Relaxed surfaces of Bi3Ru3O11 (Pn-3)

Miller indices refer to the conventional cell with roughly a = 9.3 Å. A slab's termination, or an adsorbate's site, needn't be the most stable one. Unless it was free, the lattice is the bulk crystal's, which may come from another functional.

A (111) slab with H added as an adsorbate (24 Bi, 1 H, 88 O and 24 Ru atoms, net moment 0.9 μB), relaxed in RPBE with the first 100 atoms held:
137
Lattice="13.3895 0 0 6.6829 11.6025 0 0 0 26.0403" pbc="T T F"
O 13.465 1.382 5.597
O 15.266 5.327 5.562
O 10.484 7.35 5.62
O 6.624 1.114 6.677
Bi 11.715 1.692 6.783
O 8.892 4.974 6.85
Bi 1.782 1.203 6.893
O 4.67 5.047 6.854
Ru 16.238 5.078 6.937
O 15.239 9.623 6.884
Ru 9.795 6.565 6.97
Bi 6.491 9.022 7.186
Ru 14.257 11.231 7.218
O 17.866 8.06 7.324
O 11.676 3.817 7.388
O 10.937 11.302 7.452
O 18.675 10.752 7.853
O 8.035 10.851 7.9
O 2.261 3.572 7.958
O 8.699 7.765 7.954
O 9.144 0.25 8.056
O 13.408 1.684 8.222
Bi 13.401 7.689 8.289
Ru 5.629 0.612 8.416
Ru 10.106 4.553 8.442
Ru 4.443 6.336 8.44
O 15.745 6.267 8.361
O 11.026 6.394 8.439
O 4.808 2.345 8.518
O 6.385 6.302 8.483
O 9.072 2.93 8.558
Bi 16.729 9.581 8.569
O 13.315 10.439 8.631
Bi 6.793 3.797 9.058
Bi 9.979 10.019 9.069
Bi 13.34 3.837 9.337
O 6.789 8.96 9.385
O 11.136 1.226 9.568
O 2.279 1.385 9.552
Bi 19.899 11.537 9.613
Ru 9.132 1.371 9.745
O 7.12 1.527 9.654
Ru 3.383 3.011 9.716
O 4.493 4.694 9.679
O 8.603 5.344 9.707
Ru 7.688 7.13 9.692
O 13.327 6.164 9.848
O 14.793 8.453 9.779
O 12.012 8.598 9.757
O 4.322 7.474 9.979
O 4.684 0.007 10.063
O 11.103 4.058 10.053
O 15.264 3.958 10.796
O 9.146 8.024 10.752
O 15.724 11.25 10.779
O 12.992 2.461 11.149
Ru 5.75 8.298 11.056
Bi 13.624 9.861 11.084
O 18.163 9.938 11.111
O 8.986 10.796 11.062
Ru 3.273 0.962 11.202
Ru 10.994 2.382 11.187
Bi 11.393 6.998 11.156
O 6.692 6.572 11.278
Bi 15.061 6.602 11.3
O 9.029 2.479 11.381
O 4.38 2.614 11.352
O 6.738 3.845 11.365
Bi 5.023 5.008 12.241
O 13.347 7.764 12.175
O 15.705 8.995 12.189
O 11.055 9.13 12.159
O 13.392 5.037 12.262
Ru 16.811 10.648 12.338
O 1.921 1.671 12.429
Bi 8.691 4.611 12.385
O 7.092 9.148 12.391
Ru 9.09 9.228 12.354
O 11.098 0.813 12.478
Bi 6.46 1.748 12.457
Ru 14.334 3.311 12.484
O 4.82 7.651 12.745
O 4.36 0.359 12.761
O 10.938 3.585 12.789
O 8.717 0 13.478
O 8.982 7.551 13.487
O 15.763 4.136 13.561
O 6.757 5.446 13.692
O 8.072 3.011 13.783
O 5.291 3.157 13.761
Ru 12.396 4.48 13.848
O 11.481 6.266 13.833
Ru 16.701 8.598 13.824
Ru 10.953 10.239 13.796
Bi 0.186 0.072 13.927
O 15.591 6.915 13.862
O 12.965 10.083 13.886
O 17.806 10.225 13.989
O 8.948 10.384 13.972
O 13.295 2.649 14.155
Bi 6.73 7.795 14.213
Bi 10.067 1.676 14.383
Bi 13.313 7.789 14.488
O 6.809 1.187 14.938
Bi 3.361 2.03 14.962
O 11.008 8.677 14.987
O 9.069 5.201 15.089
O 13.701 5.323 15.056
Ru 15.649 5.273 15.103
Ru 9.99 7.041 15.083
O 15.303 9.253 15.054
Ru 14.416 10.974 15.093
O 4.358 5.333 15.19
Bi 6.658 3.932 15.262
O 6.668 9.97 15.388
O 17.803 8.028 15.549
O 10.941 11.366 15.488
O 12.005 0.79 15.568
O 11.391 3.845 15.584
O 1.396 0.877 15.684
O 9.288 0.232 16.071
O 2.217 3.553 16.224
O 8.424 7.759 16.155
Ru 5.834 0.386 16.315
Bi 13.605 2.609 16.348
Bi 17.819 10.545 16.305
O 4.863 2.017 16.627
Ru 10.287 5.035 16.568
Ru 3.849 6.534 16.604
Bi 8.44 9.874 16.638
O 11.194 6.623 16.689
O 15.413 6.562 16.679
O 13.446 10.444 16.788
O 9.577 4.252 17.911
O 4.802 6.332 18.003
O 6.831 10.006 18.12
H 6.985 9.545 18.962

A (111) slab (24 Bi, 88 O and 24 Ru atoms, net moment 1.3 μB), relaxed in RPBE with the first 100 atoms held:
136
Lattice="13.3895 0 0 6.6829 11.6025 0 0 0 26.0403" pbc="T T F"
O 13.465 1.382 5.597
O 15.266 5.327 5.562
O 10.484 7.35 5.62
O 6.624 1.114 6.677
Bi 11.715 1.692 6.783
O 8.892 4.974 6.85
Bi 1.782 1.203 6.893
O 4.67 5.047 6.854
Ru 16.238 5.078 6.937
O 15.239 9.623 6.884
Ru 9.795 6.565 6.97
Bi 6.491 9.022 7.186
Ru 14.257 11.231 7.218
O 17.866 8.06 7.324
O 11.676 3.817 7.388
O 10.937 11.302 7.452
O 18.675 10.752 7.853
O 8.035 10.851 7.9
O 2.261 3.572 7.958
O 8.699 7.765 7.954
O 9.144 0.25 8.056
O 13.408 1.684 8.222
Bi 13.401 7.689 8.289
Ru 5.629 0.612 8.416
Ru 10.106 4.553 8.442
Ru 4.443 6.336 8.44
O 15.745 6.267 8.361
O 11.026 6.394 8.439
O 4.808 2.345 8.518
O 6.385 6.302 8.483
O 9.072 2.93 8.558
Bi 16.729 9.581 8.569
O 13.315 10.439 8.631
Bi 6.793 3.797 9.058
Bi 9.979 10.019 9.069
Bi 13.34 3.837 9.337
O 6.789 8.96 9.385
O 11.136 1.226 9.568
O 2.279 1.385 9.552
Bi 19.899 11.537 9.613
Ru 9.132 1.371 9.745
O 7.12 1.527 9.654
Ru 3.383 3.011 9.716
O 4.493 4.694 9.679
O 8.603 5.344 9.707
Ru 7.688 7.13 9.692
O 13.327 6.164 9.848
O 14.793 8.453 9.779
O 12.012 8.598 9.757
O 4.322 7.474 9.979
O 4.684 0.007 10.063
O 11.103 4.058 10.053
O 15.264 3.958 10.796
O 9.146 8.024 10.752
O 15.724 11.25 10.779
O 12.992 2.461 11.149
Ru 5.75 8.298 11.056
Bi 13.624 9.861 11.084
O 18.163 9.938 11.111
O 8.986 10.796 11.062
Ru 3.273 0.962 11.202
Ru 10.994 2.382 11.187
Bi 11.393 6.998 11.156
O 6.692 6.572 11.278
Bi 15.061 6.602 11.3
O 9.029 2.479 11.381
O 4.38 2.614 11.352
O 6.738 3.845 11.365
Bi 5.023 5.008 12.241
O 13.347 7.764 12.175
O 15.705 8.995 12.189
O 11.055 9.13 12.159
O 13.392 5.037 12.262
Ru 16.811 10.648 12.338
O 1.921 1.671 12.429
Bi 8.691 4.611 12.385
O 7.092 9.148 12.391
Ru 9.09 9.228 12.354
O 11.098 0.813 12.478
Bi 6.46 1.748 12.457
Ru 14.334 3.311 12.484
O 4.82 7.651 12.745
O 4.36 0.359 12.761
O 10.938 3.585 12.789
O 8.717 0 13.478
O 8.982 7.551 13.487
O 15.763 4.136 13.561
O 6.757 5.446 13.692
O 8.072 3.011 13.783
O 5.291 3.157 13.761
Ru 12.396 4.48 13.848
O 11.481 6.266 13.833
Ru 16.701 8.598 13.824
Ru 10.953 10.239 13.796
Bi 0.186 0.072 13.927
O 15.591 6.915 13.862
O 12.965 10.083 13.886
O 17.806 10.225 13.989
O 8.948 10.384 13.972
O 13.295 2.649 14.155
Bi 6.743 7.772 14.202
Bi 10.104 1.59 14.471
Bi 13.292 7.809 14.482
O 6.771 1.17 14.911
Bi 3.354 2.027 14.971
O 11.011 8.681 14.982
O 15.276 9.264 15.022
O 9.059 5.216 15.102
O 13.699 5.311 15.056
Ru 15.643 5.273 15.101
Ru 9.978 7.058 15.1
Ru 14.454 10.997 15.124
O 4.344 5.34 15.179
Bi 6.682 3.922 15.252
O 6.675 9.924 15.317
O 10.941 11.36 15.484
O 12.05 0.758 15.641
O 11.387 3.846 15.586
O 17.827 8.032 15.579
O 1.409 0.857 15.69
O 9.151 0.306 16.087
O 2.217 3.548 16.216
O 8.408 7.794 16.152
Ru 5.826 0.38 16.323
Bi 13.593 2.587 16.355
Ru 10.291 5.045 16.57
Ru 3.844 6.529 16.602
Bi 18.298 10.406 16.643
O 4.841 1.986 16.658
O 11.193 6.638 16.692
O 15.41 6.567 16.678
Bi 8.365 9.918 16.76
O 13.463 10.498 16.861
O 9.606 4.261 17.922
O 6.611 10.222 17.943
O 4.802 6.29 17.988

A (111) slab with O2H added as an adsorbate (24 Bi, 1 H, 90 O and 24 Ru atoms, net moment 0.5 μB), relaxed in RPBE with the first 100 atoms held:
139
Lattice="13.3895 0 0 6.6829 11.6025 0 0 0 26.0403" pbc="T T F"
O 13.465 1.382 5.597
O 15.266 5.327 5.562
O 10.484 7.35 5.62
O 6.624 1.114 6.677
Bi 11.715 1.692 6.783
O 8.892 4.974 6.85
Bi 1.782 1.203 6.893
O 4.67 5.047 6.854
Ru 16.238 5.078 6.937
O 15.239 9.623 6.884
Ru 9.795 6.565 6.97
Bi 6.491 9.022 7.186
Ru 14.257 11.231 7.218
O 17.866 8.06 7.324
O 11.676 3.817 7.388
O 10.937 11.302 7.452
O 18.675 10.752 7.853
O 8.035 10.851 7.9
O 2.261 3.572 7.958
O 8.699 7.765 7.954
O 9.144 0.25 8.056
O 13.408 1.684 8.222
Bi 13.401 7.689 8.289
Ru 5.629 0.612 8.416
Ru 10.106 4.553 8.442
Ru 4.443 6.336 8.44
O 15.745 6.267 8.361
O 11.026 6.394 8.439
O 4.808 2.345 8.518
O 6.385 6.302 8.483
O 9.072 2.93 8.558
Bi 16.729 9.581 8.569
O 13.315 10.439 8.631
Bi 6.793 3.797 9.058
Bi 9.979 10.019 9.069
Bi 13.34 3.837 9.337
O 6.789 8.96 9.385
O 11.136 1.226 9.568
O 2.279 1.385 9.552
Bi 19.899 11.537 9.613
Ru 9.132 1.371 9.745
O 7.12 1.527 9.654
Ru 3.383 3.011 9.716
O 4.493 4.694 9.679
O 8.603 5.344 9.707
Ru 7.688 7.13 9.692
O 13.327 6.164 9.848
O 14.793 8.453 9.779
O 12.012 8.598 9.757
O 4.322 7.474 9.979
O 4.684 0.007 10.063
O 11.103 4.058 10.053
O 15.264 3.958 10.796
O 9.146 8.024 10.752
O 15.724 11.25 10.779
O 12.992 2.461 11.149
Ru 5.75 8.298 11.056
Bi 13.624 9.861 11.084
O 18.163 9.938 11.111
O 8.986 10.796 11.062
Ru 3.273 0.962 11.202
Ru 10.994 2.382 11.187
Bi 11.393 6.998 11.156
O 6.692 6.572 11.278
Bi 15.061 6.602 11.3
O 9.029 2.479 11.381
O 4.38 2.614 11.352
O 6.738 3.845 11.365
Bi 5.023 5.008 12.241
O 13.347 7.764 12.175
O 15.705 8.995 12.189
O 11.055 9.13 12.159
O 13.392 5.037 12.262
Ru 16.811 10.648 12.338
O 1.921 1.671 12.429
Bi 8.691 4.611 12.385
O 7.092 9.148 12.391
Ru 9.09 9.228 12.354
O 11.098 0.813 12.478
Bi 6.46 1.748 12.457
Ru 14.334 3.311 12.484
O 4.82 7.651 12.745
O 4.36 0.359 12.761
O 10.938 3.585 12.789
O 8.717 0 13.478
O 8.982 7.551 13.487
O 15.763 4.136 13.561
O 6.757 5.446 13.692
O 8.072 3.011 13.783
O 5.291 3.157 13.761
Ru 12.396 4.48 13.848
O 11.481 6.266 13.833
Ru 16.701 8.598 13.824
Ru 10.953 10.239 13.796
Bi 0.186 0.072 13.927
O 15.591 6.915 13.862
O 12.965 10.083 13.886
O 17.806 10.225 13.989
O 8.948 10.384 13.972
O 13.295 2.649 14.155
Bi 6.75 7.772 14.212
Bi 10.081 1.572 14.485
Bi 13.311 7.823 14.501
O 6.709 1.097 14.892
Bi 3.397 2.01 14.918
O 11.006 8.687 14.979
O 15.278 9.278 14.994
O 9.068 5.228 15.099
O 13.703 5.305 15.053
Ru 15.644 5.263 15.101
Ru 9.981 7.066 15.099
Ru 14.397 11.003 15.126
O 4.341 5.341 15.173
Bi 6.666 3.9 15.265
O 6.682 9.924 15.324
O 10.955 11.408 15.463
O 12.044 0.754 15.644
O 11.391 3.855 15.587
O 17.821 8.035 15.58
O 1.416 0.846 15.681
O 9.09 0.34 16.093
O 8.421 7.806 16.148
O 2.235 3.538 16.204
Ru 5.828 0.332 16.436
Bi 13.625 2.577 16.354
O 4.872 2.1 16.575
Ru 10.297 5.052 16.563
Ru 3.844 6.529 16.595
O 11.202 6.641 16.685
O 15.413 6.555 16.683
O 13.493 10.305 16.713
Bi 18.332 10.415 16.669
Bi 8.401 9.952 16.757
O 9.606 4.275 17.914
O 6.651 10.268 17.946
H 4.25 1.675 18.002
O 4.818 6.277 17.967
O 5.103 0.021 18.258
O 4.171 0.964 18.735

A (111) slab with O2H added as an adsorbate (24 Bi, 1 H, 90 O and 24 Ru atoms, net moment 1.4 μB), relaxed in RPBE with the first 100 atoms held:
139
Lattice="13.3895 0 0 6.6829 11.6025 0 0 0 26.0403" pbc="T T F"
O 13.465 1.382 5.597
O 15.266 5.327 5.562
O 10.484 7.35 5.62
O 6.624 1.114 6.677
Bi 11.715 1.692 6.783
O 8.892 4.974 6.85
Bi 1.782 1.203 6.893
O 4.67 5.047 6.854
Ru 16.238 5.078 6.937
O 15.239 9.623 6.884
Ru 9.795 6.565 6.97
Bi 6.491 9.022 7.186
Ru 14.257 11.231 7.218
O 17.866 8.06 7.324
O 11.676 3.817 7.388
O 10.937 11.302 7.452
O 18.675 10.752 7.853
O 8.035 10.851 7.9
O 2.261 3.572 7.958
O 8.699 7.765 7.954
O 9.144 0.25 8.056
O 13.408 1.684 8.222
Bi 13.401 7.689 8.289
Ru 5.629 0.612 8.416
Ru 10.106 4.553 8.442
Ru 4.443 6.336 8.44
O 15.745 6.267 8.361
O 11.026 6.394 8.439
O 4.808 2.345 8.518
O 6.385 6.302 8.483
O 9.072 2.93 8.558
Bi 16.729 9.581 8.569
O 13.315 10.439 8.631
Bi 6.793 3.797 9.058
Bi 9.979 10.019 9.069
Bi 13.34 3.837 9.337
O 6.789 8.96 9.385
O 11.136 1.226 9.568
O 2.279 1.385 9.552
Bi 19.899 11.537 9.613
Ru 9.132 1.371 9.745
O 7.12 1.527 9.654
Ru 3.383 3.011 9.716
O 4.493 4.694 9.679
O 8.603 5.344 9.707
Ru 7.688 7.13 9.692
O 13.327 6.164 9.848
O 14.793 8.453 9.779
O 12.012 8.598 9.757
O 4.322 7.474 9.979
O 4.684 0.007 10.063
O 11.103 4.058 10.053
O 15.264 3.958 10.796
O 9.146 8.024 10.752
O 15.724 11.25 10.779
O 12.992 2.461 11.149
Ru 5.75 8.298 11.056
Bi 13.624 9.861 11.084
O 18.163 9.938 11.111
O 8.986 10.796 11.062
Ru 3.273 0.962 11.202
Ru 10.994 2.382 11.187
Bi 11.393 6.998 11.156
O 6.692 6.572 11.278
Bi 15.061 6.602 11.3
O 9.029 2.479 11.381
O 4.38 2.614 11.352
O 6.738 3.845 11.365
Bi 5.023 5.008 12.241
O 13.347 7.764 12.175
O 15.705 8.995 12.189
O 11.055 9.13 12.159
O 13.392 5.037 12.262
Ru 16.811 10.648 12.338
O 1.921 1.671 12.429
Bi 8.691 4.611 12.385
O 7.092 9.148 12.391
Ru 9.09 9.228 12.354
O 11.098 0.813 12.478
Bi 6.46 1.748 12.457
Ru 14.334 3.311 12.484
O 4.82 7.651 12.745
O 4.36 0.359 12.761
O 10.938 3.585 12.789
O 8.717 0 13.478
O 8.982 7.551 13.487
O 15.763 4.136 13.561
O 6.757 5.446 13.692
O 8.072 3.011 13.783
O 5.291 3.157 13.761
Ru 12.396 4.48 13.848
O 11.481 6.266 13.833
Ru 16.701 8.598 13.824
Ru 10.953 10.239 13.796
Bi 0.186 0.072 13.927
O 15.591 6.915 13.862
O 12.965 10.083 13.886
O 17.806 10.225 13.989
O 8.948 10.384 13.972
O 13.295 2.649 14.155
Bi 6.749 7.769 14.205
Bi 10.081 1.556 14.487
Bi 13.314 7.807 14.497
Bi 3.399 1.951 14.948
O 6.782 1.177 14.954
O 11.003 8.683 14.968
O 15.266 9.254 15.009
O 9.073 5.226 15.101
O 13.702 5.307 15.05
Ru 15.646 5.253 15.099
Ru 9.981 7.063 15.1
Ru 14.382 10.968 15.124
O 4.346 5.336 15.175
Bi 6.661 3.911 15.265
O 6.685 9.916 15.314
O 11.041 11.405 15.413
O 12.051 0.743 15.636
O 11.394 3.853 15.586
O 17.819 8.03 15.577
O 1.416 0.832 15.7
O 9.157 0.263 16.114
O 8.421 7.8 16.149
O 2.222 3.539 16.203
Bi 13.628 2.582 16.357
Ru 5.905 0.485 16.454
O 4.797 2.08 16.613
Ru 10.306 5.054 16.562
Ru 3.84 6.526 16.592
O 11.214 6.647 16.675
O 15.407 6.55 16.671
Bi 8.406 9.945 16.735
O 13.424 10.332 16.686
Bi 18.34 10.405 16.662
H 8.588 0.465 17.541
O 9.643 4.3 17.936
O 6.67 10.263 17.937
O 6.845 1.113 18.006
O 4.8 6.297 17.976
O 8.095 0.621 18.434

A (111) slab with O2H added as an adsorbate (24 Bi, 1 H, 90 O and 24 Ru atoms, net moment 1.8 μB), relaxed in RPBE with the first 100 atoms held:
139
Lattice="13.3895 0 0 6.6829 11.6025 0 0 0 26.0403" pbc="T T F"
O 13.465 1.382 5.597
O 15.266 5.327 5.562
O 10.484 7.35 5.62
O 6.624 1.114 6.677
Bi 11.715 1.692 6.783
O 8.892 4.974 6.85
Bi 1.782 1.203 6.893
O 4.67 5.047 6.854
Ru 16.238 5.078 6.937
O 15.239 9.623 6.884
Ru 9.795 6.565 6.97
Bi 6.491 9.022 7.186
Ru 14.257 11.231 7.218
O 17.866 8.06 7.324
O 11.676 3.817 7.388
O 10.937 11.302 7.452
O 18.675 10.752 7.853
O 8.035 10.851 7.9
O 2.261 3.572 7.958
O 8.699 7.765 7.954
O 9.144 0.25 8.056
O 13.408 1.684 8.222
Bi 13.401 7.689 8.289
Ru 5.629 0.612 8.416
Ru 10.106 4.553 8.442
Ru 4.443 6.336 8.44
O 15.745 6.267 8.361
O 11.026 6.394 8.439
O 4.808 2.345 8.518
O 6.385 6.302 8.483
O 9.072 2.93 8.558
Bi 16.729 9.581 8.569
O 13.315 10.439 8.631
Bi 6.793 3.797 9.058
Bi 9.979 10.019 9.069
Bi 13.34 3.837 9.337
O 6.789 8.96 9.385
O 11.136 1.226 9.568
O 2.279 1.385 9.552
Bi 19.899 11.537 9.613
Ru 9.132 1.371 9.745
O 7.12 1.527 9.654
Ru 3.383 3.011 9.716
O 4.493 4.694 9.679
O 8.603 5.344 9.707
Ru 7.688 7.13 9.692
O 13.327 6.164 9.848
O 14.793 8.453 9.779
O 12.012 8.598 9.757
O 4.322 7.474 9.979
O 4.684 0.007 10.063
O 11.103 4.058 10.053
O 15.264 3.958 10.796
O 9.146 8.024 10.752
O 15.724 11.25 10.779
O 12.992 2.461 11.149
Ru 5.75 8.298 11.056
Bi 13.624 9.861 11.084
O 18.163 9.938 11.111
O 8.986 10.796 11.062
Ru 3.273 0.962 11.202
Ru 10.994 2.382 11.187
Bi 11.393 6.998 11.156
O 6.692 6.572 11.278
Bi 15.061 6.602 11.3
O 9.029 2.479 11.381
O 4.38 2.614 11.352
O 6.738 3.845 11.365
Bi 5.023 5.008 12.241
O 13.347 7.764 12.175
O 15.705 8.995 12.189
O 11.055 9.13 12.159
O 13.392 5.037 12.262
Ru 16.811 10.648 12.338
O 1.921 1.671 12.429
Bi 8.691 4.611 12.385
O 7.092 9.148 12.391
Ru 9.09 9.228 12.354
O 11.098 0.813 12.478
Bi 6.46 1.748 12.457
Ru 14.334 3.311 12.484
O 4.82 7.651 12.745
O 4.36 0.359 12.761
O 10.938 3.585 12.789
O 8.717 0 13.478
O 8.982 7.551 13.487
O 15.763 4.136 13.561
O 6.757 5.446 13.692
O 8.072 3.011 13.783
O 5.291 3.157 13.761
Ru 12.396 4.48 13.848
O 11.481 6.266 13.833
Ru 16.701 8.598 13.824
Ru 10.953 10.239 13.796
Bi 0.186 0.072 13.927
O 15.591 6.915 13.862
O 12.965 10.083 13.886
O 17.806 10.225 13.989
O 8.948 10.384 13.972
O 13.295 2.649 14.155
Bi 6.75 7.764 14.206
Bi 10.138 1.565 14.491
Bi 13.296 7.801 14.483
Bi 3.297 2.027 14.781
O 13.696 5.32 15.048
O 10.999 8.699 14.993
O 15.262 9.234 14.977
O 9.076 5.231 15.093
Ru 15.632 5.272 15.105
Ru 9.981 7.066 15.101
Ru 14.502 10.97 15.097
O 4.33 5.35 15.171
O 6.736 0.98 15.345
Bi 6.651 3.889 15.275
O 6.697 9.917 15.315
O 10.873 11.503 15.484
O 12.055 0.744 15.631
O 11.391 3.843 15.587
O 17.816 8.037 15.581
O 1.399 0.855 15.673
O 9.241 0.175 16.104
O 2.189 3.545 16.177
O 8.429 7.804 16.151
O 4.748 2.321 16.428
Bi 13.614 2.584 16.367
Ru 10.295 5.045 16.564
Ru 3.84 6.531 16.597
O 11.203 6.634 16.687
O 15.406 6.563 16.685
Bi 8.442 9.959 16.723
Bi 18.373 10.398 16.675
Ru 5.447 0.608 16.775
O 13.474 10.431 16.767
H 15.061 10.975 17.67
O 9.598 4.256 17.906
O 6.712 10.301 17.937
O 4.811 6.299 17.975
O 14.327 10.376 17.961
O 5.185 0.164 18.383

A (111) slab with C added as an adsorbate (24 Bi, 1 C, 88 O and 24 Ru atoms, net moment 1.3 μB), relaxed in RPBE with the first 100 atoms held:
137
Lattice="13.3895 0 0 6.6829 11.6025 0 0 0 26.0403" pbc="T T F"
O 13.465 1.382 5.597
O 15.266 5.327 5.562
O 10.484 7.35 5.62
O 6.624 1.114 6.677
Bi 11.715 1.692 6.783
O 8.892 4.974 6.85
Bi 1.782 1.203 6.893
O 4.67 5.047 6.854
Ru 16.238 5.078 6.937
O 15.239 9.623 6.884
Ru 9.795 6.565 6.97
Bi 6.491 9.022 7.186
Ru 14.257 11.231 7.218
O 17.866 8.06 7.324
O 11.676 3.817 7.388
O 10.937 11.302 7.452
O 18.675 10.752 7.853
O 8.035 10.851 7.9
O 2.261 3.572 7.958
O 8.699 7.765 7.954
O 9.144 0.25 8.056
O 13.408 1.684 8.222
Bi 13.401 7.689 8.289
Ru 5.629 0.612 8.416
Ru 10.106 4.553 8.442
Ru 4.443 6.336 8.44
O 15.745 6.267 8.361
O 11.026 6.394 8.439
O 4.808 2.345 8.518
O 6.385 6.302 8.483
O 9.072 2.93 8.558
Bi 16.729 9.581 8.569
O 13.315 10.439 8.631
Bi 6.793 3.797 9.058
Bi 9.979 10.019 9.069
Bi 13.34 3.837 9.337
O 6.789 8.96 9.385
O 11.136 1.226 9.568
O 2.279 1.385 9.552
Bi 19.899 11.537 9.613
Ru 9.132 1.371 9.745
O 7.12 1.527 9.654
Ru 3.383 3.011 9.716
O 4.493 4.694 9.679
O 8.603 5.344 9.707
Ru 7.688 7.13 9.692
O 13.327 6.164 9.848
O 14.793 8.453 9.779
O 12.012 8.598 9.757
O 4.322 7.474 9.979
O 4.684 0.007 10.063
O 11.103 4.058 10.053
O 15.264 3.958 10.796
O 9.146 8.024 10.752
O 15.724 11.25 10.779
O 12.992 2.461 11.149
Ru 5.75 8.298 11.056
Bi 13.624 9.861 11.084
O 18.163 9.938 11.111
O 8.986 10.796 11.062
Ru 3.273 0.962 11.202
Ru 10.994 2.382 11.187
Bi 11.393 6.998 11.156
O 6.692 6.572 11.278
Bi 15.061 6.602 11.3
O 9.029 2.479 11.381
O 4.38 2.614 11.352
O 6.738 3.845 11.365
Bi 5.023 5.008 12.241
O 13.347 7.764 12.175
O 15.705 8.995 12.189
O 11.055 9.13 12.159
O 13.392 5.037 12.262
Ru 16.811 10.648 12.338
O 1.921 1.671 12.429
Bi 8.691 4.611 12.385
O 7.092 9.148 12.391
Ru 9.09 9.228 12.354
O 11.098 0.813 12.478
Bi 6.46 1.748 12.457
Ru 14.334 3.311 12.484
O 4.82 7.651 12.745
O 4.36 0.359 12.761
O 10.938 3.585 12.789
O 8.717 0 13.478
O 8.982 7.551 13.487
O 15.763 4.136 13.561
O 6.757 5.446 13.692
O 8.072 3.011 13.783
O 5.291 3.157 13.761
Ru 12.396 4.48 13.848
O 11.481 6.266 13.833
Ru 16.701 8.598 13.824
Ru 10.953 10.239 13.796
Bi 0.186 0.072 13.927
O 15.591 6.915 13.862
O 12.965 10.083 13.886
O 17.806 10.225 13.989
O 8.948 10.384 13.972
O 13.295 2.649 14.155
Bi 6.754 7.775 14.219
Bi 10.117 1.6 14.439
Bi 13.293 7.85 14.477
O 6.675 0.945 14.769
Bi 3.445 2.005 14.925
O 11.023 8.682 14.978
O 15.259 9.328 14.986
O 9.055 5.231 15.111
O 13.703 5.283 15.061
Ru 15.64 5.263 15.1
Ru 9.984 7.064 15.1
Ru 14.445 11.085 15.144
O 4.336 5.342 15.18
Bi 6.673 3.884 15.264
O 6.693 9.925 15.328
O 10.757 11.344 15.52
O 12.047 0.76 15.632
O 11.377 3.85 15.579
O 17.813 8.042 15.588
O 1.414 0.858 15.668
O 9.132 0.352 16.074
O 8.446 7.829 16.145
O 2.247 3.541 16.197
Bi 13.645 2.589 16.35
O 4.883 2.128 16.613
Ru 10.295 5.052 16.564
Ru 3.844 6.532 16.597
O 11.209 6.638 16.678
O 15.412 6.562 16.683
Bi 8.472 10.005 16.715
Bi 18.395 10.444 16.703
O 13.453 10.69 16.759
Ru 5.299 0.247 16.934
O 9.623 4.276 17.925
O 6.728 10.384 17.938
O 4.813 6.302 17.977
C 11.219 11.399 18.352
